Relaxed crystal structures

BaAl2SiS6 (P1), relaxed in r2SCAN+rVV10:
{"group": "P1", "cell": {"a": 6.203, "b": 6.109, "c": 6.337, "alpha": 103.5, "beta": 99.27, "gamma": 98.25}, "sites": [["Ba", "1a", 0, 0, 0], ["Si", "1a", 0.1876, 0.6273, 0.4482], ["Al", "1a", 0.4763, 0.2094, 0.5866], ["Al", "1a", 0.615, 0.4746, 0.1784], ["S", "1a", 0.1408, 0.3149, 0.5399], ["S", "1a", 0.5683, 0.137, 0.255], ["S", "1a", 0.2763, 0.5763, 0.1326], ["S", "1a", 0.4107, 0.8858, 0.7067], ["S", "1a", 0.7409, 0.4357, 0.8638], ["S", "1a", 0.8835, 0.7548, 0.4235]]}

BaMgSiS4 (Ama2), relaxed in r2SCAN+rVV10:
{"group": "Ama2", "cell": {"a": 10.78, "b": 10.395, "c": 6.316}, "sites": [["Ba", "4a", 0, 0, 0], ["Mg", "4b", 0.25, 0.166, 0.4296], ["Si", "4b", 0.25, 0.2832, 0.9923], ["S", "8c", 0.093, 0.2702, 0.1984], ["S", "4b", 0.25, 0.4414, 0.7819], ["S", "4b", 0.25, 0.114, 0.7993]]}

BaAl2SiS6 (Cc), relaxed in r2SCAN+rVV10:
{"group": "Cc", "cell": {"a": 12.219, "b": 6.262, "c": 12.047, "beta": 102.38}, "sites": [["Ba", "4a", 0, 0.0833, 0], ["Al", "4a", 0.2256, 0.5722, 0.1008], ["Al", "4a", 0.3055, 0.076, 0.2335], ["Si", "4a", 0.5938, 0.0841, 0.8094], ["S", "4a", 0.0575, 0.5553, 0.1454], ["S", "4a", 0.1356, 0.0897, 0.2873], ["S", "4a", 0.2122, 0.5951, 0.4297], ["S", "4a", 0.2693, 0.0944, 0.5678], ["S", "4a", 0.3657, 0.5916, 0.716], ["S", "4a", 0.4413, 0.0784, 0.8714]]}

BaAl2S4 (Ama2), relaxed in r2SCAN+rVV10:
{"group": "Ama2", "cell": {"a": 10.813, "b": 10.568, "c": 6.166}, "sites": [["Ba", "4a", 0, 0, 0], ["Al", "4b", 0.25, 0.1507, 0.4262], ["Al", "4b", 0.25, 0.2848, 1.0095], ["S", "8c", 0.0937, 0.2508, 0.2502], ["S", "4b", 0.25, 0.4503, 0.7873], ["S", "4b", 0.25, 0.1154, 0.7812]]}
